Relaxed structures from a DFT study of cyclo[CH2CH2CHCHCH] adsorbed on Si/Ti-terminated C54-TiSi2(131) (axes a < b < c)

They can include metastable forms and reference structures, such as a clean host or a free molecule. Learned potentials proposed many of the starting structures, and made any amorphous part.

A slab (C5H7Si48Ti24), relaxed in rev-vdW-DF2 with the first 36 atoms held:
84
Lattice="11.2998 0 0 -0.3276 9.7828 0 0 0 25" pbc="T T F"
Ti 2.534 0.134 6.02
Si -0.004 1.211 6
Si 8.731 2.317 6.04
Ti 6.192 3.394 6.02
Si 3.653 4.472 6
Si 1.088 5.578 6.04
Ti 9.849 6.655 6.02
Si 7.311 7.733 6
Si 4.746 8.839 6.04
Si 6.667 0.95 6.575
Si 4.103 2.057 6.615
Ti 1.564 3.134 6.596
Si 10.325 4.211 6.575
Si 7.76 5.317 6.615
Ti 5.221 6.395 6.596
Si 2.682 7.472 6.575
Si 0.117 8.578 6.615
Ti 8.879 9.656 6.596
Si 4.083 0.167 8.302
Si 1.518 1.274 8.342
Ti 10.279 2.351 8.322
Si 7.74 3.428 8.302
Si 5.175 4.535 8.342
Ti 2.636 5.612 8.322
Si 0.098 6.689 8.302
Si 8.832 7.796 8.342
Ti 6.294 8.873 8.322
Si 8.189 1.013 8.918
Ti 5.651 2.09 8.898
Si 3.112 3.168 8.878
Si 0.547 4.274 8.918
Ti 9.308 5.351 8.898
Si 6.769 6.428 8.878
Si 4.204 7.535 8.918
Ti 1.666 8.612 8.898
Si 10.427 9.69 8.878
Ti 3.055 1.319 10.649
Si 0.52 2.404 10.623
Si 4.172 5.635 10.624
Si 7.825 8.908 10.619
Si 5.605 0.251 10.67
Si 9.264 3.517 10.686
Ti 6.702 4.586 10.679
Si 1.602 6.781 10.678
Ti 10.354 7.852 10.677
Si 0.954 0.007 11.248
Ti 9.734 1.042 11.194
Si 7.236 2.142 11.177
Si 10.876 5.411 11.188
Ti 5.736 7.556 11.234
Si 3.237 8.673 11.169
Si 4.622 3.241 11.31
Ti 2.082 4.311 11.297
Si 8.26 6.52 11.28
Ti 7.138 0.279 12.882
Si 4.67 1.302 12.888
Si 2.049 2.406 12.933
Ti 10.815 3.54 12.907
Si 8.337 4.548 12.921
Ti 3.14 6.842 12.859
Si 0.669 7.844 12.918
Si 5.63 5.682 12.97
Si 9.286 9.004 12.956
Ti 9.846 6.54 13.446
Ti 2.236 9.777 13.429
Si -0.036 1.045 13.466
Si 8.766 2.1 13.495
Ti 6.271 3.227 13.502
Si 1.001 5.478 13.507
Si 7.277 7.561 13.49
Si 4.757 8.652 13.53
Si 3.623 4.373 13.603
C 3.785 4.066 15.547
H 4.867 2.05 15.563
C 4.944 3.129 15.711
H 6.329 5.931 15.808
H 2.828 3.654 15.903
H 3.944 6.269 15.851
C 6.08 3.777 16.091
H 7.038 3.283 16.281
C 4.251 5.327 16.329
C 5.796 5.215 16.455
H 3.792 5.304 17.331
H 6.138 5.419 17.484

A slab (C5H7Si48Ti24), relaxed in rev-vdW-DF2 with the first 36 atoms held:
84
Lattice="11.2998 0 0 -0.3276 9.7828 0 0 0 25" pbc="T T F"
Ti 2.534 0.134 6.02
Si -0.004 1.211 6
Si 8.731 2.317 6.04
Ti 6.192 3.394 6.02
Si 3.653 4.472 6
Si 1.088 5.578 6.04
Ti 9.849 6.655 6.02
Si 7.311 7.733 6
Si 4.746 8.839 6.04
Si 6.667 0.95 6.575
Si 4.103 2.057 6.615
Ti 1.564 3.134 6.596
Si 10.325 4.211 6.575
Si 7.76 5.317 6.615
Ti 5.221 6.395 6.596
Si 2.682 7.472 6.575
Si 0.117 8.578 6.615
Ti 8.879 9.656 6.596
Si 4.083 0.167 8.302
Si 1.518 1.274 8.342
Ti 10.279 2.351 8.322
Si 7.74 3.428 8.302
Si 5.175 4.535 8.342
Ti 2.636 5.612 8.322
Si 0.098 6.689 8.302
Si 8.832 7.796 8.342
Ti 6.294 8.873 8.322
Si 8.189 1.013 8.918
Ti 5.651 2.09 8.898
Si 3.112 3.168 8.878
Si 0.547 4.274 8.918
Ti 9.308 5.351 8.898
Si 6.769 6.428 8.878
Si 4.204 7.535 8.918
Ti 1.666 8.612 8.898
Si 10.427 9.69 8.878
Si 0.519 2.404 10.624
Si 4.171 5.634 10.625
Si 7.824 8.907 10.618
Si 5.605 0.251 10.671
Ti 3.054 1.32 10.651
Si 9.262 3.516 10.685
Ti 6.702 4.586 10.676
Si 1.601 6.781 10.677
Ti 10.353 7.851 10.677
Si 0.953 0.007 11.246
Ti 9.733 1.041 11.193
Si 7.234 2.142 11.18
Si 10.875 5.411 11.187
Ti 5.735 7.555 11.234
Si 3.236 8.673 11.168
Si 4.625 3.24 11.314
Ti 2.081 4.311 11.296
Si 8.258 6.52 11.28
Ti 7.137 0.277 12.882
Si 4.673 1.304 12.892
Si 2.049 2.407 12.936
Ti 10.813 3.54 12.907
Si 8.338 4.546 12.911
Ti 3.138 6.843 12.858
Si 0.666 7.845 12.918
Si 5.626 5.68 12.972
Si 9.285 9.003 12.956
Ti 9.843 6.539 13.446
Ti 2.235 9.777 13.426
Si -0.036 1.045 13.464
Si 8.768 2.097 13.493
Ti 6.274 3.223 13.516
Si 0.997 5.48 13.504
Si 7.272 7.558 13.492
Si 4.756 8.652 13.53
Si 3.614 4.379 13.604
C 3.765 4.073 15.547
H 4.661 1.971 15.574
C 4.838 3.04 15.706
H 6.47 5.72 15.801
H 4.129 6.256 15.814
H 2.78 3.749 15.918
C 6.032 3.587 16.07
H 6.938 3.007 16.273
C 4.346 5.297 16.309
C 5.875 5.047 16.439
H 3.886 5.336 17.31
H 6.228 5.21 17.472

A slab (C5H7Si48Ti24), relaxed in rev-vdW-DF2 with the first 36 atoms held:
84
Lattice="11.2998 0 0 -0.3276 9.7828 0 0 0 25" pbc="T T F"
Ti 2.534 0.134 6.02
Si -0.004 1.211 6
Si 8.731 2.317 6.04
Ti 6.192 3.394 6.02
Si 3.653 4.472 6
Si 1.088 5.578 6.04
Ti 9.849 6.655 6.02
Si 7.311 7.733 6
Si 4.746 8.839 6.04
Si 6.667 0.95 6.575
Si 4.103 2.057 6.615
Ti 1.564 3.134 6.596
Si 10.325 4.211 6.575
Si 7.76 5.317 6.615
Ti 5.221 6.395 6.596
Si 2.682 7.472 6.575
Si 0.117 8.578 6.615
Ti 8.879 9.656 6.596
Si 4.083 0.167 8.302
Si 1.518 1.274 8.342
Ti 10.279 2.351 8.322
Si 7.74 3.428 8.302
Si 5.175 4.535 8.342
Ti 2.636 5.612 8.322
Si 0.098 6.689 8.302
Si 8.832 7.796 8.342
Ti 6.294 8.873 8.322
Si 8.189 1.013 8.918
Ti 5.651 2.09 8.898
Si 3.112 3.168 8.878
Si 0.547 4.274 8.918
Ti 9.308 5.351 8.898
Si 6.769 6.428 8.878
Si 4.204 7.535 8.918
Ti 1.666 8.612 8.898
Si 10.427 9.69 8.878
Si 0.497 2.382 10.621
Si 4.167 5.633 10.606
Si 1.627 6.745 10.631
Si 7.806 8.921 10.588
Si 5.586 0.266 10.682
Ti 3.038 1.335 10.677
Si 9.242 3.524 10.711
Ti 6.699 4.597 10.683
Ti 10.358 7.85 10.673
Si 7.217 2.164 11.187
Ti 2.082 4.275 11.226
Si 10.877 5.412 11.213
Ti 5.725 7.561 11.192
Si 3.235 8.669 11.156
Si 0.937 0.005 11.335
Ti 9.723 1.029 11.319
Si 4.61 3.256 11.275
Si 8.257 6.534 11.283
Si 0.761 7.733 12.726
Ti 3.154 6.777 12.849
Ti 7.116 0.286 12.873
Si 4.663 1.282 12.916
Ti 10.796 3.56 12.899
Si 2.013 2.46 13.041
Si 8.338 4.614 12.996
Si 5.639 5.723 12.968
Si 9.171 8.906 12.95
Ti 2.246 9.737 13.448
Si 0.03 1.113 13.484
Si 8.652 2.21 13.516
Ti 6.197 3.27 13.453
Si 3.615 4.309 13.504
Si 7.143 7.591 13.48
Si 4.731 8.637 13.487
Si 1.15 5.335 13.577
Ti 9.946 6.615 13.597
C 9.852 8.698 14.914
H 1.559 8.617 14.973
C 11.251 0.016 15.119
H 8.872 9.007 15.321
C 10.402 7.433 15.497
C 0.853 9.078 15.718
H 10.874 0.71 15.892
H 9.645 6.762 15.965
C 0.281 7.803 16.381
H 1.435 9.711 16.406
H 1.04 7.007 16.464
H -0.058 8.048 17.406

A slab (C5H7Si48Ti24), relaxed in rev-vdW-DF2 with the first 36 atoms held:
84
Lattice="11.2998 0 0 -0.3276 9.7828 0 0 0 25" pbc="T T F"
Ti 2.534 0.134 6.02
Si -0.004 1.211 6
Si 8.731 2.317 6.04
Ti 6.192 3.394 6.02
Si 3.653 4.472 6
Si 1.088 5.578 6.04
Ti 9.849 6.655 6.02
Si 7.311 7.733 6
Si 4.746 8.839 6.04
Si 6.667 0.95 6.575
Si 4.103 2.057 6.615
Ti 1.564 3.134 6.596
Si 10.325 4.211 6.575
Si 7.76 5.317 6.615
Ti 5.221 6.395 6.596
Si 2.682 7.472 6.575
Si 0.117 8.578 6.615
Ti 8.879 9.656 6.596
Si 4.083 0.167 8.302
Si 1.518 1.274 8.342
Ti 10.279 2.351 8.322
Si 7.74 3.428 8.302
Si 5.175 4.535 8.342
Ti 2.636 5.612 8.322
Si 0.098 6.689 8.302
Si 8.832 7.796 8.342
Ti 6.294 8.873 8.322
Si 8.189 1.013 8.918
Ti 5.651 2.09 8.898
Si 3.112 3.168 8.878
Si 0.547 4.274 8.918
Ti 9.308 5.351 8.898
Si 6.769 6.428 8.878
Si 4.204 7.535 8.918
Ti 1.666 8.612 8.898
Si 10.427 9.69 8.878
Ti 3.052 1.32 10.648
Si 0.516 2.4 10.623
Si 4.172 5.635 10.626
Si 7.828 8.904 10.611
Si 5.603 0.251 10.665
Si 9.259 3.513 10.677
Ti 6.707 4.58 10.673
Si 1.6 6.78 10.678
Ti 10.353 7.848 10.672
Si 0.952 0.002 11.243
Ti 9.727 1.039 11.2
Si 7.228 2.142 11.195
Si 10.873 5.408 11.181
Ti 5.736 7.566 11.23
Si 3.236 8.672 11.169
Si 4.62 3.243 11.345
Ti 2.081 4.307 11.293
Si 8.254 6.521 11.28
Ti 7.145 0.255 12.869
Si 4.679 1.279 12.872
Si 2.038 2.408 12.947
Ti 10.811 3.538 12.898
Si 8.354 4.524 12.881
Si 5.61 5.695 12.944
Ti 3.134 6.837 12.863
Si 0.664 7.835 12.914
Si 9.288 8.99 12.953
Ti 9.842 6.527 13.44
Ti 2.228 9.772 13.422
Si 11.261 1.043 13.463
Si 8.762 2.093 13.502
Si 1.006 5.469 13.509
Si 7.271 7.537 13.505
Ti 6.254 3.216 13.584
Si 3.622 4.405 13.614
Si 4.755 8.645 13.553
H 6.849 4.589 15.071
C 3.932 3.93 15.515
H 4.098 1.653 15.55
C 4.625 2.605 15.596
H 4.948 5.906 15.77
C 5.958 2.729 15.895
H 2.946 3.929 16.007
C 6.319 4.181 16.006
H 6.64 1.904 16.093
C 4.957 4.886 16.185
H 7.065 4.397 16.785
H 4.729 4.957 17.262

A slab (C5H7Si48Ti24), relaxed in rev-vdW-DF2 with the first 36 atoms held:
84
Lattice="11.2998 0 0 -0.3276 9.7828 0 0 0 25" pbc="T T F"
Ti 2.534 0.134 6.02
Si -0.004 1.211 6
Si 8.731 2.317 6.04
Ti 6.192 3.394 6.02
Si 3.653 4.472 6
Si 1.088 5.578 6.04
Ti 9.849 6.655 6.02
Si 7.311 7.733 6
Si 4.746 8.839 6.04
Si 6.667 0.95 6.575
Si 4.103 2.057 6.615
Ti 1.564 3.134 6.596
Si 10.325 4.211 6.575
Si 7.76 5.317 6.615
Ti 5.221 6.395 6.596
Si 2.682 7.472 6.575
Si 0.117 8.578 6.615
Ti 8.879 9.656 6.596
Si 4.083 0.167 8.302
Si 1.518 1.274 8.342
Ti 10.279 2.351 8.322
Si 7.74 3.428 8.302
Si 5.175 4.535 8.342
Ti 2.636 5.612 8.322
Si 0.098 6.689 8.302
Si 8.832 7.796 8.342
Ti 6.294 8.873 8.322
Si 8.189 1.013 8.918
Ti 5.651 2.09 8.898
Si 3.112 3.168 8.878
Si 0.547 4.274 8.918
Ti 9.308 5.351 8.898
Si 6.769 6.428 8.878
Si 4.204 7.535 8.918
Ti 1.666 8.612 8.898
Si 10.427 9.69 8.878
Si 0.511 2.388 10.621
Ti 6.715 4.579 10.647
Si 4.179 5.663 10.62
Si 7.827 8.897 10.621
Si 5.583 0.262 10.679
Ti 3.039 1.332 10.68
Si 9.265 3.51 10.672
Si 1.619 6.778 10.684
Ti 10.359 7.848 10.681
Ti 9.723 1.033 11.222
Si 7.223 2.149 11.174
Ti 2.092 4.303 11.201
Si 10.891 5.4 11.178
Si 3.232 8.673 11.186
Si 0.943 0.001 11.28
Si 4.614 3.267 11.253
Si 8.281 6.5 11.295
Ti 5.739 7.575 11.292
Ti 7.122 0.309 12.858
Si 4.654 1.325 12.925
Ti 10.792 3.537 12.89
Si 8.334 4.56 12.884
Si 5.701 5.666 12.912
Ti 3.172 6.797 12.902
Si 0.701 7.805 12.905
Si 1.972 2.481 12.962
Si 9.267 8.952 12.974
Ti 2.526 0.018 13.448
Ti 6.226 3.257 13.441
Si 11.248 1.03 13.487
Si 8.752 2.103 13.528
Si 3.627 4.304 13.479
Si 1.123 5.367 13.498
Ti 9.919 6.475 13.494
Si 4.65 8.737 13.501
Si 7.287 7.617 13.614
H 7.561 4.275 15.492
C 7.483 7.402 15.572
C 8.937 7.044 15.709
H 9.741 7.792 15.672
H 5.814 5.947 15.778
C 9.112 5.719 15.987
H 7.231 8.372 16.025
H 10.075 5.237 16.167
C 7.788 5.047 16.26
C 6.767 6.215 16.258
H 7.812 4.508 17.221
H 6.537 6.5 17.298
